Relaxed structures from a DFT study of BiCl3 adsorbed on α-cristobalite SiO2(101) with 4.9 single silanols per nm²

They can include metastable forms and reference structures, such as a clean host or a free molecule. Learned potentials proposed many of the starting structures, and made any amorphous part.

A slab (BiCl3H16O64Si32), relaxed in r2SCAN+rVV10 with the first 40 atoms held:
116
Lattice="12.8567 0 0 -2.0524 12.6918 0 0 0 29" pbc="T T F"
H 7.08 2.814 5
H 3.353 5.987 5
H -0.375 9.16 5
H 8.755 12.333 5
H 1.73 0.184 5.474
H 10.859 3.357 5.474
H 7.132 6.53 5.474
H 3.405 9.703 5.474
O 5.86 1.102 6.332
O 2.133 4.275 6.332
O 11.262 7.448 6.332
O 7.535 10.621 6.332
Si 6.589 2.542 6.355
Si 2.862 5.715 6.355
Si -0.866 8.888 6.355
Si 8.264 12.061 6.355
Si 2.254 0.294 6.843
O 9.267 0.518 6.773
Si 11.383 3.467 6.843
O 5.539 3.691 6.773
Si 7.656 6.64 6.843
O 1.812 6.864 6.773
Si 3.929 9.813 6.843
O 10.941 10.037 6.773
O 0 2.816 6.898
O 9.129 5.989 6.898
O 5.402 9.162 6.898
O 1.675 12.335 6.898
Si 5.232 0.017 7.345
O 2.383 1.84 7.29
Si 1.505 3.19 7.345
O 11.512 5.013 7.29
Si 10.634 6.363 7.345
O 7.785 8.186 7.29
Si 6.907 9.536 7.345
O 4.058 11.358 7.29
O 7.806 2.577 7.414
O 4.078 5.75 7.414
O 0.351 8.923 7.414
O 9.48 12.096 7.414
Si 9.106 1.719 7.849
Si 1.655 8.071 7.845
Si 10.774 11.236 7.848
O 10.408 2.675 7.864
Si 5.377 4.889 7.851
O 6.677 5.848 7.865
O 2.956 9.024 7.864
O -0.774 12.186 7.866
O 5.274 0.642 8.832
O 1.501 3.823 8.833
O 10.668 6.99 8.831
O 6.922 10.191 8.82
O 8.919 1.133 9.342
O 5.178 4.289 9.336
O 10.533 10.635 9.327
O 1.494 7.524 9.356
O 9.233 5.299 10.232
O 5.559 8.478 10.244
O 1.776 11.658 10.229
Si 4.623 0.379 10.282
O 0.155 2.128 10.31
Si 0.897 3.567 10.309
Si 10.02 6.713 10.28
Si 6.3 9.921 10.277
O 3.612 1.582 10.633
O 8.994 7.911 10.633
O -0.128 4.754 10.698
O 5.256 11.088 10.665
Si 11.074 10.806 10.841
Si 9.454 1.32 10.859
Si 5.705 4.461 10.858
Si 1.979 7.718 10.884
O 10.916 0.677 11.05
O 7.181 3.842 11.039
O -0.312 10.147 10.963
O 3.46 7.126 11.132
O 5.83 6.031 11.223
O -1.62 12.361 11.23
O 9.579 2.88 11.254
Si 8.713 4.239 11.348
Si 5.028 7.414 11.344
O 2.074 9.275 11.345
Si 1.179 10.636 11.33
O 5.782 0.362 11.411
Si 12.452 1.046 11.387
O 2.102 3.609 11.386
O 11.173 6.711 11.411
O 7.483 9.95 11.374
O 8.409 0.547 11.825
Si 3.392 2.717 11.773
O 4.686 3.687 11.839
Si -0.325 5.923 11.807
O 0.931 6.938 11.818
Si 8.774 9.056 11.758
O 10.07 10.019 11.838
Si 5.081 12.253 11.782
O 1.307 11.43 12.737
O 8.866 4.911 12.821
O 5.261 8.057 12.834
O 12.56 1.625 12.891
O 3.036 2.023 13.195
H 6.168 8.124 13.174
O 8.362 8.381 13.18
H 0.58 1.798 13.253
H 9.663 4.697 13.319
O -0.543 5.321 13.293
O 4.854 11.584 13.253
H 3.429 1.165 13.384
H 8.816 7.581 13.462
H 1.029 11.062 13.597
H 0.162 5.453 13.933
H 5.576 11.575 13.889
Bi 3.328 9.243 14.263
Cl 2.717 6.906 14.826
Cl 1.41 10.25 15.582
Cl 5.125 9.566 15.91

A slab (BiCl3H16O64Si32), relaxed in r2SCAN+rVV10 with the first 40 atoms held:
116
Lattice="12.8567 0 0 -2.0524 12.6918 0 0 0 29" pbc="T T F"
H 7.08 2.814 5
H 3.353 5.987 5
H -0.375 9.16 5
H 8.755 12.333 5
H 1.73 0.184 5.474
H 10.859 3.357 5.474
H 7.132 6.53 5.474
H 3.405 9.703 5.474
O 5.86 1.102 6.332
O 2.133 4.275 6.332
O 11.262 7.448 6.332
O 7.535 10.621 6.332
Si 6.589 2.542 6.355
Si 2.862 5.715 6.355
Si -0.866 8.888 6.355
Si 8.264 12.061 6.355
Si 2.254 0.294 6.843
O 9.267 0.518 6.773
Si 11.383 3.467 6.843
O 5.539 3.691 6.773
Si 7.656 6.64 6.843
O 1.812 6.864 6.773
Si 3.929 9.813 6.843
O 10.941 10.037 6.773
O 0 2.816 6.898
O 9.129 5.989 6.898
O 5.402 9.162 6.898
O 1.675 12.335 6.898
Si 5.232 0.017 7.345
O 2.383 1.84 7.29
Si 1.505 3.19 7.345
O 11.512 5.013 7.29
Si 10.634 6.363 7.345
O 7.785 8.186 7.29
Si 6.907 9.536 7.345
O 4.058 11.358 7.29
O 7.806 2.577 7.414
O 4.078 5.75 7.414
O 0.351 8.923 7.414
O 9.48 12.096 7.414
Si 9.106 1.719 7.846
Si 1.65 8.069 7.841
Si 10.775 11.237 7.848
O 10.409 2.673 7.865
Si 5.378 4.891 7.852
O 6.679 5.848 7.864
O 2.954 9.021 7.866
O -0.773 12.187 7.865
O 5.282 0.633 8.837
O 1.511 3.808 8.842
O 10.681 6.995 8.828
O 6.929 10.174 8.829
O 8.906 1.128 9.333
O 5.195 4.309 9.35
O 1.444 7.494 9.331
O 10.538 10.651 9.332
O 9.293 5.273 10.227
Si 4.656 0.362 10.294
O 0.203 2.077 10.312
Si 0.929 3.522 10.322
Si 10.061 6.697 10.285
O 5.591 8.459 10.277
Si 6.339 9.895 10.301
O 1.796 11.649 10.256
O 3.636 1.557 10.654
O -0.108 4.686 10.746
O 9.024 7.876 10.658
O 5.3 11.065 10.699
Si 9.478 1.297 10.837
Si 2.002 7.657 10.834
Si 11.104 10.784 10.84
Si 5.752 4.479 10.863
O -0.276 10.127 10.91
O 10.937 0.628 10.973
O 7.224 3.845 11.023
O 3.476 7.023 10.962
O 9.621 2.853 11.242
Si 8.763 4.217 11.338
O 5.867 6.036 11.275
Si 4.998 7.391 11.339
O 2.132 9.217 11.274
Si 1.224 10.555 11.299
O -1.586 12.332 11.278
O 5.816 0.341 11.419
Si 12.455 1.007 11.373
O 2.135 3.547 11.402
O 11.231 6.693 11.398
O 7.53 9.92 11.39
O 8.447 0.538 11.823
Si 3.46 2.706 11.78
O 4.739 3.689 11.847
Si -0.283 5.89 11.819
O 0.986 6.888 11.809
Si 8.818 9.023 11.785
O 10.118 9.986 11.836
Si 5.121 12.243 11.798
O 8.914 4.882 12.814
O 5 8.03 12.835
O 1.373 11.09 12.83
O 12.458 1.605 12.874
H 1.087 11.962 13.121
O 3.22 1.945 13.2
O 8.455 8.367 13.219
H 0.429 1.869 13.284
H 9.703 4.659 13.318
O -0.471 5.298 13.315
O 4.886 11.631 13.289
H 5.806 8.102 13.364
H 8.867 7.535 13.469
H 5.638 11.409 13.851
H 3.69 2.238 13.985
H 0.06 5.709 14.006
Bi 3.218 9.628 14.397
Cl 2.086 7.521 15.172
Cl 5.414 9.438 15.6
Cl 2.237 11.182 16.047

A slab (BiCl3H16O64Si32), relaxed in r2SCAN+rVV10 with the first 40 atoms held:
116
Lattice="12.8567 0 0 -2.0524 12.6918 0 0 0 29" pbc="T T F"
H 7.08 2.814 5
H 3.353 5.987 5
H -0.375 9.16 5
H 8.755 12.333 5
H 1.73 0.184 5.474
H 10.859 3.357 5.474
H 7.132 6.53 5.474
H 3.405 9.703 5.474
O 5.86 1.102 6.332
O 2.133 4.275 6.332
O 11.262 7.448 6.332
O 7.535 10.621 6.332
Si 6.589 2.542 6.355
Si 2.862 5.715 6.355
Si -0.866 8.888 6.355
Si 8.264 12.061 6.355
Si 2.254 0.294 6.843
O 9.267 0.518 6.773
Si 11.383 3.467 6.843
O 5.539 3.691 6.773
Si 7.656 6.64 6.843
O 1.812 6.864 6.773
Si 3.929 9.813 6.843
O 10.941 10.037 6.773
O 0 2.816 6.898
O 9.129 5.989 6.898
O 5.402 9.162 6.898
O 1.675 12.335 6.898
Si 5.232 0.017 7.345
O 2.383 1.84 7.29
Si 1.505 3.19 7.345
O 11.512 5.013 7.29
Si 10.634 6.363 7.345
O 7.785 8.186 7.29
Si 6.907 9.536 7.345
O 4.058 11.358 7.29
O 7.806 2.577 7.414
O 4.078 5.75 7.414
O 0.351 8.923 7.414
O 9.48 12.096 7.414
Si 5.382 4.898 7.846
Si 1.645 8.063 7.848
Si 10.78 11.238 7.849
Si 9.105 1.715 7.851
O 10.405 2.674 7.865
O 6.683 5.852 7.864
O 2.953 9.013 7.866
O -0.775 12.194 7.864
O 5.23 0.648 8.833
O 1.539 3.817 8.831
O 10.649 7.018 8.82
O 6.949 10.161 8.832
O 8.905 1.115 9.336
O 1.404 7.462 9.327
O 10.592 10.653 9.342
O 5.222 4.351 9.357
O 0.104 2.126 10.232
O 9.286 5.305 10.244
O 5.504 8.485 10.229
Si 4.625 0.393 10.31
Si 0.89 3.54 10.28
Si 10.027 6.747 10.277
Si 6.298 9.897 10.282
O 1.829 11.648 10.312
O -0.136 4.738 10.633
O 5.286 11.1 10.633
O 3.601 1.582 10.695
O 8.983 7.915 10.666
Si 1.944 7.633 10.841
Si 9.433 1.288 10.858
Si 5.706 4.545 10.885
Si -1.728 10.84 10.858
O 10.908 0.669 11.039
O 3.415 6.974 10.963
O -0.267 10.195 11.048
O 7.188 3.954 11.134
O 9.558 2.858 11.222
O 2.107 9.187 11.23
Si 12.441 1.065 11.347
Si 8.756 4.241 11.344
O 5.801 6.102 11.347
Si 4.907 7.463 11.331
O -1.602 12.399 11.254
O 5.829 0.435 11.387
O 2.043 3.537 11.411
O 11.21 6.776 11.375
O 7.457 9.881 11.412
Si 1.269 10.564 11.388
O 8.414 0.514 11.839
Si 3.401 2.749 11.806
O 4.658 3.764 11.819
Si -0.355 5.882 11.757
O 0.94 6.846 11.837
Si 8.808 9.081 11.782
O 10.083 10.067 11.824
Si 5.067 12.235 11.773
O 5.034 8.258 12.737
O -0.264 1.739 12.821
O 8.992 4.884 12.834
O 1.373 11.141 12.892
H 9.9 4.95 13.172
O -0.768 5.207 13.18
O 4.714 11.542 13.196
H 0.533 1.527 13.318
O 3.18 2.146 13.29
O 8.583 8.411 13.253
H 2.249 11.311 13.257
H 5.107 10.683 13.384
H -0.311 4.408 13.461
H 4.76 7.889 13.598
H 3.889 2.265 13.929
H 9.303 8.405 13.89
Bi 7.061 6.072 14.264
Cl 6.455 3.737 14.837
Cl 5.144 7.082 15.581
Cl 8.86 6.401 15.909

A slab (BiCl3H16O64Si32), relaxed in r2SCAN+rVV10 with the first 40 atoms held:
116
Lattice="12.8567 0 0 -2.0524 12.6918 0 0 0 29" pbc="T T F"
H 7.08 2.814 5
H 3.353 5.987 5
H -0.375 9.16 5
H 8.755 12.333 5
H 1.73 0.184 5.474
H 10.859 3.357 5.474
H 7.132 6.53 5.474
H 3.405 9.703 5.474
O 5.86 1.102 6.332
O 2.133 4.275 6.332
O 11.262 7.448 6.332
O 7.535 10.621 6.332
Si 6.589 2.542 6.355
Si 2.862 5.715 6.355
Si -0.866 8.888 6.355
Si 8.264 12.061 6.355
Si 2.254 0.294 6.843
O 9.267 0.518 6.773
Si 11.383 3.467 6.843
O 5.539 3.691 6.773
Si 7.656 6.64 6.843
O 1.812 6.864 6.773
Si 3.929 9.813 6.843
O 10.941 10.037 6.773
O 0 2.816 6.898
O 9.129 5.989 6.898
O 5.402 9.162 6.898
O 1.675 12.335 6.898
Si 5.232 0.017 7.345
O 2.383 1.84 7.29
Si 1.505 3.19 7.345
O 11.512 5.013 7.29
Si 10.634 6.363 7.345
O 7.785 8.186 7.29
Si 6.907 9.536 7.345
O 4.058 11.358 7.29
O 7.806 2.577 7.414
O 4.078 5.75 7.414
O 0.351 8.923 7.414
O 9.48 12.096 7.414
Si 9.109 1.721 7.845
Si 1.648 8.065 7.85
Si 10.772 11.238 7.845
O 10.409 2.678 7.862
Si 5.379 4.892 7.857
O 6.679 5.849 7.862
O 2.952 9.02 7.866
O -0.772 12.183 7.867
O 5.266 0.62 8.844
O 1.541 3.819 8.833
O 10.665 7.024 8.814
O 6.927 10.156 8.832
O 8.945 1.134 9.338
O 1.44 7.49 9.345
O 10.499 10.667 9.328
O 5.208 4.328 9.363
O 9.234 5.343 10.212
Si 4.636 0.383 10.307
O 0.179 2.1 10.259
Si 0.918 3.54 10.293
Si 10.015 6.758 10.262
O 5.514 8.528 10.34
Si 6.305 9.94 10.301
O 1.772 11.672 10.313
O 8.995 7.95 10.631
O 5.308 11.169 10.625
O 3.635 1.599 10.65
O -0.121 4.72 10.661
Si 9.485 1.369 10.846
Si 11.07 10.807 10.831
Si 5.723 4.525 10.89
Si 1.951 7.651 10.87
O -0.321 10.132 10.873
O 3.43 7.042 11.042
O 10.941 0.713 11.07
O 7.198 3.908 11.099
O 9.613 2.935 11.198
Si 8.746 4.29 11.349
O 5.821 6.087 11.289
O 2.061 9.213 11.299
Si 1.167 10.555 11.312
O -1.593 12.356 11.262
O 5.796 0.378 11.436
Si 12.487 1.052 11.373
O 2.087 3.559 11.414
O 11.194 6.753 11.367
Si 4.949 7.441 11.405
O 7.489 9.975 11.399
O 8.429 0.634 11.821
Si 3.424 2.733 11.793
Si -0.362 5.883 11.766
O 0.931 6.854 11.835
Si 8.778 9.075 11.78
O 10.078 10.039 11.844
Si 5.132 12.308 11.762
O 4.696 3.725 11.853
O 8.963 4.947 12.818
O -0.199 1.697 12.853
O 4.97 8.062 12.909
O 1.233 11.063 12.859
H 0.985 11.95 13.14
O 3.097 2.03 13.221
H 9.856 4.891 13.185
O -0.758 5.242 13.205
O 8.411 8.399 13.203
O 4.963 11.622 13.224
H 0.672 1.65 13.263
H 5.813 8.184 13.364
H 8.84 7.578 13.462
H -0.219 4.536 13.57
H 3.793 1.679 13.791
H 5.7 11.543 13.842
Bi 3.182 10.106 14.605
Cl 2.541 12.417 15.364
Cl 5.359 9.994 15.825
Cl 1.817 8.907 16.27
